Relaxed structures: F-43m ZnSe(110) on Pm-3m Mg3NF3(100)

3 cells of ZnSe(110) on 4 of Mg3NF3(100), with [1-10] along [010]; the film is strained by +4.8% and −1.2% in the plane and −0.5% along its normal. The learned potential PET-MAD placed the film on the substrate, for up to three pairs of terminations. DFT then relaxed up to 6 Å on each side of the interface, with the rest of the substrate held and the rest of the film rigid, and the same atoms of each slab alone.

The interface (60 F, 60 Mg, 20 N, 30 Se and 30 Zn atoms), relaxed in r2SCAN+rVV10:
200
Lattice="4.1812 0 0 0 16.7249 0 0 0 53.76" pbc="T T F"
F 4.176 2.088 7.197
F 2.084 4.179 7.196
F 4.176 6.27 7.197
F 2.084 8.361 7.196
F 4.176 10.451 7.197
F 2.084 12.542 7.196
F 4.176 14.632 7.197
F 2.084 16.723 7.196
Mg 2.087 2.087 7.265
Mg 2.087 6.268 7.265
Mg 2.087 10.449 7.265
Mg 2.087 14.631 7.265
N 2.087 2.088 9.319
Mg 4.178 2.087 9.293
Mg 2.085 4.179 9.291
F 4.178 4.179 9.33
N 2.087 6.269 9.319
Mg 4.178 6.269 9.293
Mg 2.085 8.36 9.291
F 4.178 8.361 9.33
Mg 4.178 10.45 9.293
N 2.087 10.451 9.319
Mg 2.085 12.541 9.291
F 4.178 12.542 9.33
N 2.087 14.632 9.319
Mg 4.178 14.631 9.293
Mg 2.085 16.723 9.291
F 4.178 16.723 9.33
F 2.087 -0.001 11.411
Mg 2.089 2.089 11.409
F 4.179 2.089 11.41
F 2.087 4.18 11.411
Mg 2.089 6.271 11.409
F 4.179 6.271 11.41
F 2.087 8.362 11.411
Mg 2.089 10.452 11.409
F 4.179 10.452 11.41
F 2.087 12.543 11.411
Mg 2.089 14.633 11.409
F 4.179 14.633 11.41
F 0 0 13.506
Mg 2.091 0 13.506
Mg 0 2.091 13.506
N 2.091 2.091 13.506
F 0 4.181 13.506
Mg 2.091 4.181 13.506
Mg 0 6.272 13.506
N 2.091 6.272 13.506
F 0 8.363 13.506
Mg 2.091 8.363 13.506
Mg 0 10.453 13.506
N 2.091 10.453 13.506
F 0 12.544 13.506
Mg 2.091 12.544 13.506
Mg 0 14.634 13.506
N 2.091 14.634 13.506
F 2.091 0 15.596
F 0 2.091 15.596
Mg 2.091 2.091 15.596
F 2.091 4.181 15.596
F 0 6.272 15.596
Mg 2.091 6.272 15.596
F 2.091 8.363 15.596
F 0 10.453 15.596
Mg 2.091 10.453 15.596
F 2.091 12.544 15.596
F 0 14.634 15.596
Mg 2.091 14.634 15.596
F 0 0 17.687
Mg 2.091 0 17.687
Mg 0 2.091 17.687
N 2.091 2.091 17.687
F 0 4.181 17.687
Mg 2.091 4.181 17.687
Mg 0 6.272 17.687
N 2.091 6.272 17.687
F 0 8.363 17.687
Mg 2.091 8.363 17.687
Mg 0 10.453 17.687
N 2.091 10.453 17.687
F 0 12.544 17.687
Mg 2.091 12.544 17.687
Mg 0 14.634 17.687
N 2.091 14.634 17.687
F 2.091 0 19.778
F 0 2.091 19.778
Mg 2.091 2.091 19.778
F 2.091 4.181 19.778
F 0 6.272 19.778
Mg 2.091 6.272 19.778
F 2.091 8.363 19.778
F 0 10.453 19.778
Mg 2.091 10.453 19.778
F 2.091 12.544 19.778
F 0 14.634 19.778
Mg 2.091 14.634 19.778
F 0.001 16.721 21.833
Mg 2.091 0 21.854
Mg 0.001 2.089 21.875
N 2.091 2.104 21.855
F 0.001 4.212 21.875
Mg 2.091 4.184 21.884
Mg 0.001 6.273 21.892
N 2.091 6.292 21.899
F 0.001 8.367 21.91
Mg 2.091 8.364 21.888
N 2.091 10.437 21.907
Mg 0.001 10.454 21.898
F 0.001 12.513 21.875
Mg 2.091 12.54 21.883
Mg 0.001 14.635 21.87
N 2.091 14.618 21.852
F 0.001 2.072 23.91
Mg 2.092 2.074 23.948
F 0.001 14.601 23.909
Mg 2.092 14.643 23.939
F 2.092 16.723 23.89
F 2.092 4.254 23.967
F 0.001 6.323 24.048
Mg 2.092 6.281 24.004
Mg 2.092 10.447 24.023
F 2.092 12.482 23.991
F 2.092 8.355 24.102
F 0.001 10.46 24.069
F 0.002 4.228 25.687
F 0.002 8.309 25.895
F 0.002 0.033 26.017
Mg 2.092 0.001 25.963
N 2.092 2.055 26.013
Mg 2.092 4.071 26.05
N 2.092 14.661 25.976
Mg 0.002 2.1 26.143
Mg 0.002 6.211 26.145
Mg 2.092 12.645 26.065
Mg 0.002 14.687 26.138
Mg 2.092 8.35 26.229
Mg 0.002 10.454 26.166
N 2.093 10.508 26.229
F 0.002 12.521 26.24
N 2.092 6.232 26.345
Zn 2.093 10.532 28.334
Zn 2.093 5.638 28.379
Se 0.003 4.168 28.578
Se 0.003 9.304 28.718
Se 0.003 15.206 28.777
Zn 2.094 16.247 29.304
Se 2.095 12.221 30.343
Zn 0.004 2.79 30.556
Se 2.095 6.792 30.581
Zn 0.004 13.55 30.582
Se 2.095 1.426 30.69
Zn 0.004 8.076 30.789
Zn 2.095 10.972 32.501
Se 0.005 15.117 32.532
Se 0.004 4.065 32.625
Zn 2.095 5.371 32.566
Se 0.004 9.641 32.626
Zn 2.095 16.515 32.585
Se 2.095 1.23 34.552
Zn 0.005 2.581 34.552
Se 2.095 6.804 34.552
Zn 0.005 8.156 34.552
Se 2.095 12.38 34.552
Zn 0.005 13.731 34.552
Se 0.005 4.017 36.538
Zn 2.096 5.369 36.538
Se 0.005 9.592 36.538
Zn 2.096 10.944 36.538
Se 0.005 15.167 36.538
Zn 2.096 16.518 36.538
Se 2.095 1.23 38.524
Zn 0.005 2.581 38.524
Se 2.095 6.804 38.524
Zn 0.005 8.156 38.524
Se 2.095 12.38 38.524
Zn 0.005 13.731 38.524
Se 0.005 4.017 40.51
Zn 2.096 5.369 40.51
Se 0.005 9.592 40.51
Zn 2.096 10.944 40.51
Se 0.005 15.167 40.51
Zn 2.096 16.518 40.51
Se 2.096 1.213 42.508
Zn 0.007 2.572 42.474
Se 2.096 6.788 42.508
Zn 0.007 8.147 42.474
Se 2.096 12.363 42.508
Zn 0.007 13.722 42.474
Se 0.005 4.016 44.471
Zn 2.098 5.37 44.541
Se 0.005 9.591 44.471
Zn 2.098 10.945 44.541
Se 0.005 15.166 44.471
Zn 2.098 16.52 44.541
Zn 0.004 2.163 46.002
Zn 0.004 7.738 46.002
Zn 0.004 13.313 46.002
Se 2.095 1.104 46.592
Se 2.095 6.679 46.592
Se 2.095 12.254 46.592

The strained slab of F-43m ZnSe(110) alone (30 Se and 30 Zn atoms), relaxed in r2SCAN+rVV10:
60
Lattice="4.1812 0 0 0 16.7249 0 0 0 32" pbc="T T F"
Se 0.004 3.891 6.94
Se 0.004 9.466 6.938
Se 0.004 15.041 6.939
Zn 2.093 4.948 7.53
Zn 2.094 10.523 7.529
Zn 2.094 16.097 7.53
Zn 0.007 2.58 8.991
Zn 0.007 8.156 8.99
Zn 0.007 13.731 8.991
Se 2.096 1.225 9.063
Se 2.096 6.801 9.063
Se 2.095 12.376 9.063
Se 0.005 3.997 11.025
Se 0.005 9.571 11.025
Se 0.005 15.147 11.025
Zn 2.098 5.355 11.058
Zn 2.098 10.93 11.058
Zn 2.098 16.505 11.058
Se 2.095 1.227 13.022
Zn 0.005 2.579 13.022
Se 2.095 6.802 13.022
Zn 0.005 8.153 13.022
Se 2.095 12.377 13.022
Zn 0.005 13.729 13.022
Se 0.005 4.015 15.008
Zn 2.096 5.366 15.008
Se 0.005 9.589 15.008
Zn 2.096 10.941 15.008
Se 0.005 15.165 15.008
Zn 2.096 16.516 15.008
Se 2.095 1.227 16.994
Zn 0.005 2.579 16.994
Se 2.095 6.802 16.994
Zn 0.005 8.153 16.994
Se 2.095 12.377 16.994
Zn 0.005 13.729 16.994
Se 0.005 4.015 18.98
Zn 2.096 5.366 18.98
Se 0.005 9.589 18.98
Zn 2.096 10.941 18.98
Se 0.005 15.165 18.98
Zn 2.096 16.516 18.98
Zn 0.007 2.57 20.944
Zn 0.007 8.145 20.944
Zn 0.007 13.72 20.944
Se 2.096 1.211 20.978
Se 2.096 6.786 20.978
Se 2.096 12.361 20.978
Se 0.005 4.013 22.941
Se 0.005 9.588 22.941
Se 0.005 15.164 22.941
Zn 2.098 5.368 23.01
Zn 2.098 10.943 23.01
Zn 2.098 16.518 23.01
Zn 0.004 2.16 24.472
Zn 0.004 7.735 24.472
Zn 0.004 13.31 24.472
Se 2.095 1.102 25.062
Se 2.095 6.677 25.062
Se 2.095 12.252 25.062

The interface (60 F, 60 Mg, 20 N, 30 Se and 30 Zn atoms), relaxed in r2SCAN+rVV10:
200
Lattice="4.1812 0 0 0 16.7249 0 0 0 53.76" pbc="T T F"
F 4.177 4.178 6.931
F 4.177 8.36 6.931
F 4.177 12.541 6.931
F 4.177 16.722 6.931
Mg 4.176 2.087 7.141
Mg 2.086 4.178 7.141
Mg 4.176 6.269 7.141
Mg 2.086 8.359 7.141
Mg 4.176 10.45 7.141
Mg 2.086 12.54 7.141
Mg 4.176 14.631 7.141
Mg 2.086 16.722 7.141
N 2.085 2.088 7.179
N 2.085 6.269 7.179
N 2.085 10.45 7.179
N 2.085 14.631 7.179
Mg 2.087 2.088 9.271
F 4.178 2.087 9.278
F 2.086 4.179 9.278
Mg 2.087 6.269 9.271
F 4.178 6.269 9.278
F 2.086 8.36 9.278
F 4.178 10.45 9.278
Mg 2.087 10.45 9.271
F 2.086 12.541 9.278
Mg 2.087 14.632 9.271
F 4.178 14.631 9.278
F 2.086 16.723 9.278
F 0 0 11.384
Mg 2.091 -0.001 11.372
N 2.09 2.089 11.38
Mg 4.18 2.089 11.373
F 0 4.181 11.384
Mg 2.091 4.18 11.372
N 2.09 6.271 11.38
Mg 4.18 6.27 11.373
F 0 8.362 11.384
Mg 2.091 8.361 11.372
N 2.09 10.452 11.38
Mg 4.18 10.451 11.373
F 0 12.543 11.384
Mg 2.091 12.542 11.372
N 2.09 14.633 11.38
Mg 4.18 14.633 11.373
F 2.091 0 13.475
F 0 2.091 13.475
Mg 2.091 2.091 13.475
F 2.091 4.181 13.475
F 0 6.272 13.475
Mg 2.091 6.272 13.475
F 2.091 8.363 13.475
F 0 10.453 13.475
Mg 2.091 10.453 13.475
F 2.091 12.544 13.475
F 0 14.634 13.475
Mg 2.091 14.634 13.475
F 0 0 15.565
Mg 2.091 0 15.565
Mg 0 2.091 15.565
N 2.091 2.091 15.565
F 0 4.181 15.565
Mg 2.091 4.181 15.565
Mg 0 6.272 15.565
N 2.091 6.272 15.565
F 0 8.363 15.565
Mg 2.091 8.363 15.565
Mg 0 10.453 15.565
N 2.091 10.453 15.565
F 0 12.544 15.565
Mg 2.091 12.544 15.565
Mg 0 14.634 15.565
N 2.091 14.634 15.565
F 2.091 0 17.656
F 0 2.091 17.656
Mg 2.091 2.091 17.656
F 2.091 4.181 17.656
F 0 6.272 17.656
Mg 2.091 6.272 17.656
F 2.091 8.363 17.656
F 0 10.453 17.656
Mg 2.091 10.453 17.656
F 2.091 12.544 17.656
F 0 14.634 17.656
Mg 2.091 14.634 17.656
F 0 0 19.747
Mg 2.091 0 19.747
Mg 0 2.091 19.747
N 2.091 2.091 19.747
F 0 4.181 19.747
Mg 2.091 4.181 19.747
Mg 0 6.272 19.747
N 2.091 6.272 19.747
F 0 8.363 19.747
Mg 2.091 8.363 19.747
Mg 0 10.453 19.747
N 2.091 10.453 19.747
F 0 12.544 19.747
Mg 2.091 12.544 19.747
Mg 0 14.634 19.747
N 2.091 14.634 19.747
F 0 2.092 21.833
Mg 2.091 2.088 21.825
F 2.091 4.189 21.834
Mg 2.091 6.287 21.845
F 2.091 16.718 21.836
F 0 6.278 21.854
F 2.091 8.365 21.86
F 0 10.452 21.865
Mg 2.091 10.457 21.863
F 2.091 12.537 21.863
F 0 14.626 21.854
Mg 2.091 14.614 21.851
F 0 0.008 23.906
Mg 2.091 -0.001 23.918
Mg 0 2.085 23.919
N 2.091 2.091 23.899
F 0 4.177 23.912
Mg 2.091 4.179 23.912
N 2.091 6.267 23.946
Mg 0 6.271 23.96
F 0 8.352 23.963
Mg 2.091 8.358 23.986
N 2.091 10.449 23.975
Mg 0 10.456 23.99
F 0 12.546 23.97
Mg 2.091 12.545 24.009
Mg 0 14.635 23.974
N 2.091 14.637 23.952
Mg 2.091 2.105 25.932
F 2.091 0.07 25.963
F 2.091 4.126 25.953
Mg 2.091 6.227 26
Mg 2.091 10.411 26.04
Mg 2.091 14.677 26.016
F 2.091 8.305 26.089
F 0.001 10.457 26.09
F 2.091 12.596 26.108
F 0 14.68 26.105
F 0 2.06 26.153
F 0.001 6.249 26.155
Se 2.095 16.087 28.742
Se 2.095 5.151 28.772
Se 2.095 10.716 28.785
Zn 0.004 0.49 29.142
Zn 0.004 6.236 29.211
Zn 0.004 11.818 29.194
Se 0.005 2.345 30.728
Zn 2.095 3.718 30.741
Se 0.005 8.006 30.839
Zn 2.095 9.325 30.775
Zn 2.095 14.884 30.833
Se 0.005 13.549 30.864
Zn 0.005 0.963 32.784
Se 2.096 5.141 32.772
Zn 0.005 6.509 32.802
Se 2.096 10.738 32.799
Zn 0.005 12.074 32.823
Se 2.096 16.338 32.809
Se 0.006 2.381 34.778
Zn 2.097 3.733 34.779
Se 0.006 7.956 34.778
Zn 2.097 9.308 34.779
Se 0.006 13.531 34.778
Zn 2.097 14.883 34.779
Zn 0.006 0.945 36.765
Se 2.097 5.169 36.764
Zn 0.006 6.52 36.765
Se 2.097 10.744 36.764
Zn 0.006 12.095 36.765
Se 2.097 16.319 36.764
Se 0.006 2.381 38.751
Zn 2.097 3.733 38.751
Se 0.006 7.956 38.751
Zn 2.097 9.308 38.751
Se 0.006 13.531 38.751
Zn 2.097 14.883 38.751
Zn 0.006 0.945 40.736
Se 2.097 5.169 40.736
Zn 0.006 6.52 40.736
Se 2.097 10.744 40.736
Zn 0.006 12.095 40.736
Se 2.097 16.319 40.736
Se 0.007 2.365 42.735
Zn 2.099 3.724 42.7
Se 0.007 7.94 42.735
Zn 2.099 9.299 42.7
Se 0.007 13.515 42.735
Zn 2.099 14.874 42.7
Se 2.097 5.168 44.697
Se 2.097 10.743 44.697
Se 2.097 16.318 44.697
Zn 0.009 0.947 44.767
Zn 0.009 6.522 44.767
Zn 0.009 12.097 44.767
Zn 2.096 3.314 46.229
Zn 2.096 8.889 46.229
Zn 2.096 14.464 46.229
Se 0.006 2.256 46.818
Se 0.006 7.831 46.818
Se 0.006 13.406 46.818
